Relaxed point defects in C6B25N25 (Imm2)

Each is one defect in a periodic cell, named by the atoms that it adds and removes. Nearby atoms may have rearranged, and its site needn't be the most stable one. Unless it was free, the lattice is the bulk crystal's, which may come from another functional.

One interstitial C atom (B50C13N50, charge -1, atomic moments summing to 0.6 μB), loosely relaxed in r2SCAN+rVV10:
113
Lattice="0 0 -8.6452 -8.7427 6.498 2.1613 8.7427 6.498 -2.1613" pbc="T T T"
B 3.754 3.223 -9.38
N 3.743 6.509 -9.358
N 6.248 6.509 -9.376
C 8.697 6.486 -9.437
B 3.75 9.722 -9.377
C 7.483 6.498 -8.709
B -0.016 6.503 -8.627
B 2.49 6.512 -8.632
B 4.995 6.505 -8.636
N -1.241 3.224 -7.938
N 1.256 3.233 -7.935
N 3.753 3.232 -7.939
N -1.245 9.713 -7.932
N 3.758 9.712 -7.938
N 1.255 9.797 -7.929
C 7.508 6.488 -7.31
B -2.492 3.215 -7.219
B 0.006 3.229 -7.215
B 2.505 3.247 -7.216
N -5.009 6.454 -7.175
N -2.511 6.475 -7.184
N -0.012 6.505 -7.185
N 2.489 6.515 -7.19
N 4.986 6.503 -7.197
B -2.49 9.719 -7.216
B 0.006 9.795 -7.197
B 2.508 9.799 -7.203
B -3.76 6.46 -6.463
B -1.263 6.494 -6.465
B 1.238 6.521 -6.468
B 3.738 6.513 -6.475
B 6.241 6.49 -6.493
B -6.253 6.448 -6.447
N -2.489 3.21 -5.778
N 0.007 3.257 -5.776
N 2.507 3.287 -5.778
N -2.492 9.726 -5.775
N -0.001 9.866 -5.775
N 2.524 9.891 -5.783
B -3.74 3.213 -5.056
B -1.24 3.215 -5.058
B 1.258 3.251 -5.054
B 3.755 3.259 -5.06
B -3.737 9.735 -5.059
B -1.229 9.809 -5.06
B 3.747 9.809 -5.063
B 1.264 10.283 -5.052
C 1.166 12.051 -5.128
N -6.287 6.432 -5.006
N -3.769 6.459 -5.023
N -1.262 6.494 -5.023
N 1.243 6.517 -5.028
N 3.755 6.515 -5.035
N 6.282 6.487 -5.039
C 0.047 12.928 -4.455
C 7.535 6.474 -4.377
C -7.549 6.428 -4.282
B -5.02 6.447 -4.292
B -2.516 6.477 -4.3
B -0.009 6.515 -4.305
B 2.496 6.525 -4.313
B 5.012 6.503 -4.316
N -3.735 3.216 -3.616
N -1.24 3.212 -3.615
N 3.753 3.246 -3.617
N 1.255 3.282 -3.61
N -3.739 9.756 -3.617
N -1.241 9.822 -3.61
N 3.755 9.812 -3.613
N 1.257 9.908 -3.594
C 7.514 6.492 -2.958
B -2.492 3.212 -2.896
B 0.008 3.234 -2.894
B 2.504 3.249 -2.896
N -4.999 6.46 -2.862
N -2.511 6.474 -2.859
N -0.013 6.509 -2.863
N 2.484 6.52 -2.871
N 4.972 6.507 -2.879
C -7.501 7.127 -2.926
B -2.484 9.77 -2.897
B 0.022 9.825 -2.89
B 2.493 9.824 -2.894
C 0.007 12.948 -2.947
B -6.294 6.512 -2.174
B 3.729 6.513 -2.155
B 6.222 6.502 -2.178
B -3.772 6.465 -2.145
B -1.265 6.493 -2.143
B 1.236 6.517 -2.147
N -2.491 3.224 -1.454
N 0.008 3.235 -1.452
N 2.504 3.233 -1.454
N -2.49 9.736 -1.453
N 0.006 9.735 -1.444
N 2.504 9.744 -1.447
B -1.243 3.215 -0.734
B 1.255 3.222 -0.732
B -3.747 3.252 -0.736
N -6.3 6.457 -0.686
N -3.779 6.471 -0.698
N -1.268 6.489 -0.7
N 1.238 6.509 -0.704
B -3.738 9.727 -0.737
B -1.238 9.731 -0.727
B 1.254 9.764 -0.722
C -0.017 12.979 -0.073
C -7.531 6.461 -0.018
B -5.041 6.457 0.027
B -2.527 6.479 0.017
N -3.739 3.223 0.708
N -3.742 9.715 0.705
C -7.535 6.469 1.39

One interstitial C atom (B50C13N50, charge -3, atomic moments summing to 0.7 μB), loosely relaxed in r2SCAN+rVV10:
113
Lattice="0 0 -8.6452 -8.7427 6.498 2.1613 8.7427 6.498 -2.1613" pbc="T T T"
N 3.811 6.464 -9.38
N 6.331 6.475 -9.385
B 0.043 6.503 -8.653
B 2.553 6.468 -8.662
B 5.063 6.468 -8.657
C 7.579 6.482 -8.72
N 1.213 3.142 -7.889
N 3.708 3.058 -7.873
N -1.284 3.225 -7.891
N -1.286 9.762 -7.892
N 1.209 9.802 -7.887
N 3.704 9.817 -7.866
C -4.887 5.431 -7.254
C 7.568 6.485 -7.306
B 2.476 3.141 -7.173
B -0.033 3.202 -7.175
B -2.547 3.303 -7.179
B -5.054 3.791 -7.154
N 0.039 6.507 -7.211
N 2.542 6.469 -7.218
N 5.033 6.468 -7.218
N -2.458 6.571 -7.217
N -4.987 7.482 -7.184
B -5.029 9.088 -7.168
B -2.549 9.658 -7.183
B -0.037 9.773 -7.174
B 2.471 9.781 -7.169
B -3.85 6.465 -6.576
B -6.102 6.556 -6.562
B -1.243 6.53 -6.5
B 1.285 6.482 -6.5
B 3.787 6.467 -6.499
B 6.287 6.476 -6.515
N 2.458 3.233 -5.723
N -2.538 3.301 -5.728
N -0.039 3.253 -5.731
N -2.54 9.67 -5.731
N -0.042 9.73 -5.729
N 2.456 9.723 -5.719
C -8.689 6.493 -5.138
N 1.292 6.479 -5.055
N 3.805 6.471 -5.056
N 6.322 6.479 -5.062
B 1.21 3.238 -5.007
B 3.707 3.213 -5
B -3.803 3.289 -5.011
B -1.293 3.264 -5.014
N -6.237 6.538 -5.039
N -3.739 6.524 -5.04
N -1.219 6.507 -5.046
B -3.802 9.649 -5.013
B -1.297 9.721 -5.016
B 1.206 9.732 -5.005
B 3.706 9.75 -4.999
C -7.458 6.506 -4.391
C 7.567 6.485 -4.393
B -4.967 6.529 -4.301
B -2.501 6.521 -4.338
B 0.026 6.49 -4.337
B 2.544 6.469 -4.337
B 5.06 6.471 -4.33
N -3.786 3.228 -3.56
N -1.288 3.248 -3.569
N 1.209 3.244 -3.567
N 3.708 3.17 -3.564
N -3.787 9.743 -3.564
N -1.292 9.745 -3.571
N 1.203 9.722 -3.567
N 3.706 9.788 -3.563
C -7.481 6.508 -2.966
C 7.577 6.481 -2.983
N -4.954 6.534 -2.862
N -2.462 6.532 -2.881
N 0.043 6.49 -2.892
N 2.543 6.465 -2.896
N 5.037 6.471 -2.893
B 2.458 3.145 -2.829
B -2.538 3.238 -2.846
B -0.038 3.232 -2.847
B -0.043 9.745 -2.846
B -2.54 9.752 -2.847
B 2.453 9.783 -2.827
C -8.701 6.494 -2.273
B -1.215 6.517 -2.17
B 1.29 6.475 -2.174
B 3.789 6.465 -2.173
B 6.295 6.473 -2.191
B -6.2 6.528 -2.146
B -3.708 6.549 -2.126
N 2.447 3.044 -1.413
N -2.535 3.234 -1.407
N -0.04 3.23 -1.408
N -0.045 9.742 -1.408
N -2.537 9.761 -1.409
N 2.439 9.825 -1.412
C -8.707 6.499 -0.818
B 1.223 3.128 -0.696
B -1.285 3.228 -0.687
B -3.785 3.301 -0.67
N -6.258 6.539 -0.712
N -1.197 6.531 -0.732
N 1.3 6.476 -0.733
N -3.707 6.582 -0.709
B -3.783 9.656 -0.669
B -1.289 9.759 -0.688
B 1.217 9.797 -0.694
C -7.481 6.515 -0.074
B -2.463 6.562 -0.002
B -4.961 6.48 0.185
N -3.773 9.57 0.748
N -3.775 3.355 0.751
C -7.47 6.519 1.345
C -8.679 6.49 2.044

One interstitial N atom (B50C12N51, charge +1), loosely relaxed in r2SCAN+rVV10:
113
Lattice="0 0 -8.6452 -8.7427 6.498 2.1613 8.7427 6.498 -2.1613" pbc="T T T"
B 3.711 3.226 -9.358
N 6.349 6.486 -9.361
B 3.714 9.834 -9.365
N 3.806 6.468 -9.314
C 7.619 6.492 -8.839
B 0.019 6.535 -8.616
B 2.525 6.466 -8.606
B 5.048 6.485 -8.581
N 3.711 3.223 -7.916
N 1.212 3.275 -7.918
N -1.286 3.401 -7.919
N -1.281 9.722 -7.918
N 1.218 9.728 -7.918
N 3.716 9.868 -7.922
C 7.704 6.82 -7.434
C 0.065 12.877 -7.369
B 2.459 3.247 -7.198
B -0.037 3.364 -7.199
B -2.535 3.492 -7.199
N 2.497 6.418 -7.168
N -4.966 6.518 -7.203
N 0.013 6.54 -7.176
N -2.481 6.597 -7.191
B -2.53 9.72 -7.197
B -0.031 9.714 -7.197
B 2.469 9.766 -7.203
N 4.976 6.408 -7.14
N 6.868 7.749 -7.054
B -6.211 6.45 -6.525
B -3.718 6.566 -6.475
B -1.233 6.58 -6.462
B 3.721 6.369 -6.438
B 1.252 6.482 -6.447
B 6.074 6.81 -6.313
N 2.46 3.238 -5.756
N -0.038 3.398 -5.759
N -2.543 3.664 -5.771
N -2.53 9.735 -5.755
N -0.03 9.714 -5.756
N 2.469 9.744 -5.762
N -6.26 6.443 -5.055
B 3.71 3.22 -5.035
B 1.207 3.307 -5.039
B -3.774 3.479 -5.049
B -1.296 3.496 -5.05
N 3.766 6.369 -4.996
N 6.28 6.382 -4.97
N 1.267 6.493 -5.005
N -3.746 6.572 -5.033
N -1.235 6.593 -5.021
B -3.78 9.726 -5.035
B -1.28 9.722 -5.035
B 1.22 9.715 -5.037
B 3.718 9.786 -5.044
C -7.468 6.401 -4.415
C 7.534 6.413 -4.378
C 0.056 12.895 -4.418
B 5.003 6.339 -4.253
B 2.513 6.44 -4.278
B -4.977 6.501 -4.309
B 0.014 6.547 -4.293
B -2.484 6.581 -4.307
N 3.711 3.212 -3.593
N 1.212 3.292 -3.596
N -3.777 3.382 -3.605
N -1.281 3.471 -3.598
N -3.783 9.717 -3.594
N -1.281 9.728 -3.594
N 1.219 9.712 -3.596
N 3.719 9.764 -3.602
C -7.492 6.355 -2.983
C 7.558 6.387 -2.976
C 0.012 12.925 -2.982
B 2.46 3.244 -2.875
B -2.531 3.412 -2.879
B -0.035 3.357 -2.876
N -4.965 6.49 -2.879
N 0.021 6.546 -2.852
N -2.478 6.569 -2.867
B -2.532 9.72 -2.875
B -0.031 9.713 -2.874
B 2.469 9.733 -2.88
N 5.01 6.367 -2.828
N 2.52 6.463 -2.835
B -6.205 6.421 -2.185
B 6.271 6.401 -2.17
B -3.716 6.537 -2.151
B 3.761 6.434 -2.112
B 1.266 6.509 -2.125
B -1.228 6.559 -2.139
N 2.462 3.237 -1.433
N -0.036 3.321 -1.436
N -2.532 3.358 -1.44
N -2.532 9.718 -1.433
N -0.03 9.708 -1.434
N 2.468 9.751 -1.439
B -3.778 3.33 -0.717
B 1.211 3.271 -0.715
B -1.284 3.354 -0.714
N -6.262 6.448 -0.74
N -3.744 6.539 -0.712
N 1.277 6.508 -0.685
N -1.232 6.558 -0.699
B -3.781 9.712 -0.713
B -1.28 9.715 -0.715
B 1.219 9.727 -0.716
C 0.053 12.87 -0.157
C -7.489 6.417 -0.092
B -4.987 6.503 0.006
B -2.483 6.568 0.014
N -3.782 3.385 0.723
N -3.781 9.72 0.729
C -7.485 6.397 1.314

One interstitial N atom (B50C12N51, charge +3), loosely relaxed in r2SCAN+rVV10:
113
Lattice="0 0 -8.6452 -8.7427 6.498 2.1613 8.7427 6.498 -2.1613" pbc="T T T"
B 3.763 3.245 -9.358
N 3.746 6.509 -9.361
N 6.271 6.627 -9.373
B 3.781 9.719 -9.359
C 7.475 6.686 -8.747
B -0.024 6.484 -8.635
B 2.478 6.487 -8.64
B 4.974 6.559 -8.636
N 3.771 3.229 -7.917
N -1.222 3.285 -7.913
N 1.276 3.274 -7.917
N -1.227 9.701 -7.924
N 1.284 9.694 -7.925
N 3.778 9.723 -7.915
C -0.024 0.174 -7.343
C 7.497 6.674 -7.305
B 0.03 9.696 -7.286
B -2.469 3.279 -7.196
B 0.029 3.302 -7.197
B 2.52 3.262 -7.197
N -5.02 6.499 -7.209
N -2.528 6.486 -7.198
N -0.025 6.509 -7.192
N 2.476 6.492 -7.2
N 4.969 6.545 -7.202
B -2.486 9.705 -7.205
B 2.542 9.689 -7.205
B -6.259 6.547 -6.53
B -3.766 6.488 -6.483
B -1.276 6.488 -6.476
B 1.225 6.488 -6.477
B 3.71 6.503 -6.479
B 6.192 6.596 -6.498
N 2.522 3.246 -5.756
N -2.468 3.264 -5.754
N 0.027 3.297 -5.756
N -2.479 9.687 -5.757
N 2.537 9.661 -5.758
N -0.02 11.306 -5.8
N 0.039 9.88 -5.749
N -6.323 6.56 -5.06
N 6.258 6.572 -5.055
B -3.711 3.24 -5.032
B 3.764 3.231 -5.032
B -1.218 3.291 -5.032
B 1.274 3.281 -5.033
N -3.798 6.485 -5.039
N -1.279 6.5 -5.033
N 1.23 6.505 -5.034
N 3.742 6.498 -5.041
B 1.36 9.644 -4.989
B -3.741 9.697 -5.028
B -1.299 9.671 -4.989
B 3.797 9.679 -5.03
C -0.034 0.162 -4.414
C -7.524 6.614 -4.432
C 7.479 6.599 -4.402
B -5.028 6.488 -4.315
B -2.53 6.476 -4.316
B -0.024 6.482 -4.31
B 2.48 6.485 -4.314
B 4.978 6.525 -4.315
N -3.713 3.219 -3.592
N 3.771 3.236 -3.593
N -1.22 3.268 -3.593
N 1.275 3.261 -3.594
N 1.282 9.63 -3.585
N -3.725 9.697 -3.592
N -1.227 9.652 -3.586
N 3.782 9.685 -3.594
C -0.03 0.115 -2.981
C -7.565 6.497 -2.988
C 7.494 6.611 -2.993
B -2.464 3.256 -2.869
B 0.028 3.28 -2.871
B 2.521 3.259 -2.873
N -5.022 6.436 -2.882
N -2.525 6.468 -2.878
N -0.025 6.48 -2.871
N 2.477 6.482 -2.874
N 4.972 6.525 -2.879
B 0.027 9.644 -2.867
B -2.49 9.67 -2.863
B 2.547 9.653 -2.866
B -6.248 6.439 -2.178
B -3.76 6.452 -2.157
B -1.273 6.47 -2.152
B 1.224 6.475 -2.152
B 3.715 6.499 -2.158
B 6.208 6.59 -2.196
N -2.469 3.257 -1.431
N 0.025 3.281 -1.432
N 2.523 3.258 -1.433
N -2.479 9.69 -1.431
N 0.027 9.664 -1.436
N 2.531 9.684 -1.434
B -3.71 3.235 -0.708
B -1.22 3.282 -0.71
B 1.273 3.276 -0.713
N -6.315 6.483 -0.737
N -3.79 6.458 -0.719
N -1.278 6.48 -0.711
N 1.229 6.485 -0.711
B -3.731 9.72 -0.712
B -1.23 9.677 -0.731
B 1.283 9.672 -0.732
C -0.028 0.123 -0.139
C -7.537 6.55 -0.081
B -5.03 6.479 -0.001
B -2.526 6.471 0.005
N -3.719 3.245 0.732
N -3.722 9.733 0.732
C -7.55 6.573 1.327

One interstitial N atom (B50C12N51, charge -1), loosely relaxed in r2SCAN+rVV10:
113
Lattice="0 0 -8.6452 -8.7427 6.498 2.1613 8.7427 6.498 -2.1613" pbc="T T T"
N 3.828 6.594 -9.36
B 3.697 3.216 -9.34
N 6.342 6.53 -9.345
B 3.678 9.78 -9.332
C 7.587 6.51 -8.726
B 0.066 6.494 -8.649
B 2.574 6.556 -8.646
B 5.083 6.585 -8.627
N 3.686 3.221 -7.895
N -1.309 3.254 -7.894
N 1.19 3.285 -7.895
N -1.309 9.52 -7.859
N 1.18 9.757 -7.881
N 3.684 9.781 -7.888
C 7.605 6.565 -7.312
B -2.559 3.252 -7.175
B -0.059 3.267 -7.175
B 2.44 3.26 -7.175
N -2.428 6.436 -7.214
N -4.912 6.535 -7.219
N 0.071 6.47 -7.206
N 2.569 6.535 -7.202
N 5.062 6.574 -7.191
B -2.542 9.564 -7.159
B -0.081 9.638 -7.16
B 2.423 9.766 -7.17
B -3.669 6.471 -6.497
B -1.179 6.458 -6.492
B 1.319 6.504 -6.486
B 3.814 6.547 -6.477
B 6.322 6.538 -6.507
B -6.157 6.61 -6.519
N -2.56 3.259 -5.732
N -0.061 3.282 -5.734
N 2.435 3.255 -5.735
N -2.561 9.591 -5.712
N -0.06 9.647 -5.71
N 2.435 9.751 -5.725
C -8.667 6.493 -5.161
N -6.211 6.541 -5.07
N -3.696 6.46 -5.056
N 6.373 6.485 -5.056
B 3.684 3.18 -5.011
B -3.811 3.267 -5.011
B -1.309 3.261 -5.014
B 1.188 3.268 -5.014
N -1.185 6.459 -5.05
N 1.323 6.513 -5.044
N 3.839 6.544 -5.039
B -3.808 9.649 -5.005
B -1.31 9.648 -4.989
B 1.182 9.73 -4.996
B 3.681 9.765 -5.008
C 0.082 0.114 -4.46
C -7.453 6.546 -4.409
C 7.631 6.512 -4.449
B -4.947 6.493 -4.334
B -2.437 6.451 -4.333
B 0.068 6.496 -4.326
B 5.094 6.514 -4.303
B 2.577 6.55 -4.323
N 3.676 3.151 -3.571
N -3.808 3.264 -3.568
N -1.31 3.267 -3.572
N 1.187 3.282 -3.572
N -3.817 9.623 -3.568
N -1.316 9.696 -3.552
N 1.185 9.771 -3.557
N 3.686 9.778 -3.566
C 7.734 6.183 -3.069
C 0.098 0.163 -3.012
C -7.447 6.595 -3
B 2.438 3.242 -2.852
B -2.558 3.26 -2.85
B -0.06 3.274 -2.852
N -2.429 6.438 -2.894
N -4.916 6.492 -2.897
N 0.064 6.506 -2.886
N 2.555 6.599 -2.883
N 5.038 6.57 -2.88
B -2.567 9.597 -2.824
B -0.07 9.787 -2.818
B 2.431 9.79 -2.842
B -3.671 6.464 -2.173
B -1.183 6.473 -2.166
B -6.166 6.564 -2.202
B 1.311 6.553 -2.163
B 3.804 6.611 -2.164
B 6.195 6.097 -2.11
N -2.558 3.253 -1.409
N -0.059 3.281 -1.411
N 2.441 3.273 -1.411
N -2.58 9.491 -1.412
N 2.432 9.799 -1.402
N -0.068 9.877 -1.396
N -6.198 6.598 -0.751
B -3.809 3.26 -0.687
B -1.308 3.253 -0.691
B 1.192 3.277 -0.692
N -1.183 6.448 -0.727
N -3.692 6.459 -0.733
N 1.318 6.539 -0.721
B -3.802 9.575 -0.699
B 1.162 9.818 -0.685
B -1.379 10.055 -0.641
N -1.751 11.569 -0.472
C -7.431 6.653 -0.091
B -4.936 6.53 -0.011
B -2.433 6.457 -0.011
N -3.81 3.267 0.755
N -3.804 9.625 0.756
C -7.427 6.706 1.324
C -8.622 6.518 2.031

One interstitial N atom (B50C12N51, charge -3), loosely relaxed in r2SCAN+rVV10:
113
Lattice="0 0 -8.6452 -8.7427 6.498 2.1613 8.7427 6.498 -2.1613" pbc="T T T"
N 3.783 6.483 -9.367
N 6.307 6.487 -9.376
B 2.523 6.48 -8.65
C 7.557 6.489 -8.709
B 0.003 6.481 -8.644
B 5.039 6.486 -8.645
N 1.243 3.142 -7.902
N 3.739 3.078 -7.884
N -1.253 3.211 -7.904
N -1.252 9.764 -7.905
N 1.243 9.835 -7.901
N 3.74 9.907 -7.883
C 7.543 6.492 -7.294
B 2.507 3.148 -7.186
B -0.003 3.191 -7.188
B -2.518 3.311 -7.196
B -5.005 3.895 -7.183
N -4.984 5.453 -7.188
N -2.515 6.485 -7.202
N -0.003 6.482 -7.201
N 2.504 6.482 -7.206
N 5.002 6.487 -7.206
N -4.987 7.531 -7.186
B -4.998 9.091 -7.183
B -2.516 9.669 -7.195
B -0.002 9.782 -7.187
B 2.507 9.832 -7.187
B -6.065 6.49 -6.585
B -3.916 6.493 -6.565
B -1.288 6.484 -6.488
B 1.246 6.481 -6.486
B 3.754 6.484 -6.488
B 6.26 6.489 -6.505
N -0.009 3.244 -5.743
N 2.489 3.235 -5.735
N -2.508 3.312 -5.743
N -2.508 9.666 -5.742
N -0.008 9.727 -5.742
N 2.489 9.741 -5.736
C -8.712 6.492 -5.126
N 6.295 6.49 -5.051
B 1.24 3.235 -5.019
B 3.738 3.217 -5.011
B -3.772 3.323 -5.025
B -1.264 3.258 -5.03
N -6.254 6.489 -5.034
N -3.782 6.486 -5.036
N -1.259 6.483 -5.036
N 1.256 6.481 -5.041
N 3.774 6.484 -5.044
B -3.772 9.658 -5.025
B -1.264 9.715 -5.029
B 1.241 9.736 -5.019
B 3.738 9.76 -5.012
C -7.477 6.49 -4.384
C 7.543 6.492 -4.382
B -5.006 6.487 -4.287
B -2.54 6.483 -4.33
B -0.011 6.482 -4.325
B 2.512 6.48 -4.324
B 5.032 6.485 -4.32
N -3.756 3.235 -3.574
N -1.259 3.241 -3.584
N 1.237 3.249 -3.58
N 3.738 3.177 -3.575
N -3.756 9.744 -3.575
N -1.26 9.734 -3.583
N 1.237 9.725 -3.58
N 3.74 9.8 -3.576
C -7.502 6.493 -2.954
C 7.557 6.492 -2.972
B -2.507 3.228 -2.859
B -0.01 3.229 -2.859
N -2.505 6.485 -2.869
N 0.007 6.481 -2.879
N 2.51 6.478 -2.882
N 5.009 6.485 -2.882
B -2.508 9.748 -2.859
B -0.01 9.745 -2.86
B 2.486 3.161 -2.839
N -4.983 6.491 -2.846
B 2.487 9.816 -2.842
C -8.724 6.492 -2.262
B -1.254 6.483 -2.161
B 1.256 6.479 -2.16
B 3.76 6.481 -2.16
B 6.271 6.487 -2.183
B -6.224 6.492 -2.126
B -3.748 6.487 -2.104
N 2.476 3.072 -1.426
N -2.505 3.218 -1.421
N -0.01 3.228 -1.421
N -0.009 9.748 -1.422
N -2.503 9.759 -1.421
N 2.474 9.905 -1.428
C -8.731 6.495 -0.806
B 1.253 3.137 -0.71
B -1.256 3.214 -0.7
B -3.751 3.31 -0.678
N -6.277 6.495 -0.686
N -3.757 6.49 -0.678
N -1.24 6.484 -0.72
N 1.266 6.479 -0.717
B -3.751 9.67 -0.68
B -1.254 9.762 -0.7
B 1.254 9.839 -0.709
C -7.51 6.494 -0.054
B -2.505 6.485 0.014
B -5.002 6.492 0.228
N -3.742 3.394 0.736
N -3.738 9.59 0.734
C -7.485 6.495 1.357
C -8.694 6.491 2.055

One interstitial N atom (B50C12N51, charge +2, atomic moments summing to 0.8 μB), loosely relaxed in r2SCAN+rVV10:
113
Lattice="0 0 -8.6452 -8.7427 6.498 2.1613 8.7427 6.498 -2.1613" pbc="T T T"
B 3.763 3.251 -9.358
N 3.749 6.505 -9.361
N 6.276 6.633 -9.364
B 3.776 9.734 -9.358
C 7.49 6.713 -8.721
B 2.484 6.475 -8.643
B 4.986 6.563 -8.631
N 3.768 3.244 -7.917
N -1.227 3.323 -7.912
N 1.272 3.313 -7.916
N -1.229 9.573 -7.931
N 1.282 9.578 -7.934
N 3.771 9.726 -7.915
C -0.019 0.213 -7.314
C 7.496 6.74 -7.292
B 0.028 9.522 -7.288
B -2.471 3.315 -7.192
B 0.023 3.335 -7.196
B 2.516 3.29 -7.198
N -5.02 6.512 -7.21
N -2.525 6.474 -7.202
N -0.022 6.49 -7.199
N 2.481 6.473 -7.201
N 4.971 6.556 -7.199
B -2.484 9.617 -7.205
B 2.535 9.625 -7.206
B -3.77 6.487 -6.487
B -1.274 6.47 -6.483
B 1.23 6.468 -6.482
B 3.72 6.496 -6.478
B -6.261 6.576 -6.513
B 6.21 6.632 -6.499
N -2.475 3.315 -5.751
N 0.024 3.35 -5.755
N 2.52 3.287 -5.757
N -2.487 9.581 -5.757
N 0.027 9.625 -5.761
N 2.538 9.585 -5.759
N -0.002 11.062 -5.773
N -6.317 6.614 -5.059
B -3.716 3.268 -5.032
B -1.221 3.333 -5.033
B 1.27 3.322 -5.034
B 3.762 3.256 -5.032
N -3.795 6.493 -5.045
N -1.277 6.487 -5.04
N 1.235 6.49 -5.039
N 3.75 6.491 -5.038
N 6.271 6.589 -5.045
B -1.299 9.521 -4.996
B 1.352 9.516 -4.998
B -3.744 9.673 -5.03
B 3.794 9.675 -5.03
C -0.038 0.237 -4.428
C 7.495 6.619 -4.393
C -7.542 6.697 -4.415
B -5.038 6.539 -4.322
B -2.532 6.472 -4.321
B -0.021 6.465 -4.317
B 2.489 6.473 -4.317
B 4.99 6.524 -4.308
N -3.717 3.247 -3.591
N -1.223 3.319 -3.592
N 1.275 3.306 -3.594
N 3.771 3.259 -3.592
N -1.234 9.565 -3.588
N 1.283 9.566 -3.59
N -3.729 9.698 -3.593
N 3.78 9.699 -3.593
C -0.023 0.164 -2.982
C 7.505 6.615 -2.977
C -7.558 6.687 -2.986
B -2.464 3.293 -2.871
B 0.026 3.318 -2.872
B 2.519 3.287 -2.871
N -5.021 6.516 -2.886
N -2.526 6.465 -2.882
N -0.023 6.464 -2.878
N 2.481 6.471 -2.876
N 4.978 6.521 -2.873
B -2.492 9.646 -2.867
B 0.025 9.585 -2.876
B 2.542 9.651 -2.87
B -3.768 6.478 -2.162
B -1.274 6.458 -2.16
B 1.227 6.46 -2.158
B 3.723 6.493 -2.157
B -6.258 6.58 -2.186
B 6.222 6.587 -2.183
N -2.472 3.29 -1.431
N 0.022 3.319 -1.433
N 2.52 3.282 -1.431
N 0.024 9.63 -1.445
N -2.479 9.683 -1.434
N 2.527 9.689 -1.437
B -3.712 3.262 -0.707
B -1.222 3.312 -0.708
B 1.267 3.307 -0.712
N -3.792 6.478 -0.722
N -1.278 6.467 -0.718
N 1.232 6.469 -0.717
N -6.315 6.561 -0.741
B -1.23 9.629 -0.733
B 1.279 9.631 -0.736
B -3.729 9.722 -0.712
C -0.028 0.146 -0.117
C -7.546 6.604 -0.083
B -5.039 6.511 -0.002
B -2.53 6.467 0.001
B -0.023 6.466 0.001
N -3.722 3.273 0.734
N -3.721 9.714 0.732
C -7.552 6.606 1.333

One interstitial N atom (B50C12N51, charge -2, atomic moments summing to 0.7 μB), loosely relaxed in r2SCAN+rVV10:
113
Lattice="0 0 -8.6452 -8.7427 6.498 2.1613 8.7427 6.498 -2.1613" pbc="T T T"
N 3.793 6.481 -9.371
N 6.316 6.492 -9.384
B 2.534 6.479 -8.65
C 7.562 6.492 -8.724
B 0.018 6.482 -8.646
B 5.045 6.485 -8.65
N 1.231 3.143 -7.894
N 3.726 3.057 -7.876
N -1.267 3.23 -7.898
N -1.266 9.745 -7.897
N 1.23 9.832 -7.894
N 3.726 9.923 -7.876
C 7.559 6.493 -7.312
B 2.491 3.142 -7.176
B -0.016 3.204 -7.181
B -2.527 3.335 -7.186
B -5.021 3.871 -7.172
N -4.971 5.471 -7.2
N -2.5 6.487 -7.209
N 0.009 6.484 -7.203
N 2.517 6.484 -7.206
N 5.018 6.486 -7.21
N -4.977 7.508 -7.195
B -5.018 9.11 -7.172
B -2.527 9.645 -7.187
B -0.016 9.769 -7.18
B 2.491 9.835 -7.177
B -6.082 6.492 -6.58
B -3.881 6.49 -6.567
B -1.271 6.485 -6.49
B 1.258 6.483 -6.488
B 3.766 6.483 -6.492
B 6.273 6.488 -6.515
N 2.477 3.225 -5.728
N -2.522 3.33 -5.736
N -0.021 3.254 -5.737
N -2.521 9.65 -5.736
N -0.021 9.719 -5.736
N 2.477 9.75 -5.729
C -8.696 6.493 -5.141
N 6.309 6.489 -5.061
B 1.227 3.236 -5.013
B 3.725 3.202 -5.004
B -3.782 3.341 -5.016
B -1.275 3.272 -5.022
N -6.244 6.492 -5.045
N -3.77 6.486 -5.044
N -1.245 6.484 -5.04
N 1.271 6.483 -5.043
N 3.788 6.485 -5.048
B -3.781 9.639 -5.015
B -1.275 9.702 -5.021
B 1.227 9.736 -5.013
B 3.725 9.775 -5.005
C -7.459 6.492 -4.393
C 7.551 6.49 -4.397
B -4.985 6.489 -4.291
B -2.522 6.486 -4.335
B 0.005 6.482 -4.328
B 2.525 6.481 -4.326
B 5.042 6.485 -4.323
N -1.272 3.249 -3.578
N 1.225 3.241 -3.573
N 3.726 3.159 -3.566
N -3.769 3.253 -3.567
N -3.769 9.725 -3.567
N -1.273 9.725 -3.577
N 1.225 9.731 -3.574
N 3.726 9.819 -3.567
C -7.489 6.495 -2.963
C 7.567 6.493 -2.986
B -2.52 3.245 -2.852
B -0.023 3.232 -2.854
N -4.97 6.492 -2.853
N -2.49 6.486 -2.876
N 0.02 6.482 -2.883
N 2.523 6.479 -2.884
N 5.023 6.486 -2.887
B -2.52 9.731 -2.852
B -0.022 9.74 -2.854
B 2.472 3.147 -2.836
B 2.471 9.828 -2.836
C -8.71 6.493 -2.273
B -1.239 6.484 -2.165
B 1.268 6.479 -2.163
B 3.772 6.48 -2.165
B 6.281 6.488 -2.19
B -6.21 6.492 -2.14
B -3.728 6.489 -2.114
N 2.462 3.053 -1.418
N -2.518 3.239 -1.413
N -0.023 3.227 -1.415
N -2.516 9.737 -1.414
N -0.022 9.744 -1.415
N 2.461 9.922 -1.419
C -8.716 6.494 -0.819
B 1.236 3.133 -0.701
B -1.268 3.229 -0.694
B -3.764 3.333 -0.676
N -6.266 6.493 -0.695
N -3.743 6.49 -0.688
N -1.226 6.484 -0.724
N 1.28 6.479 -0.721
B -3.763 9.646 -0.676
B -1.267 9.743 -0.693
B 1.237 9.839 -0.701
C -7.495 6.492 -0.071
B -2.487 6.487 0.006
B -4.981 6.491 0.204
N -3.756 3.421 0.744
N -3.754 9.562 0.743
C -7.477 6.494 1.348
C -8.693 6.492 2.049
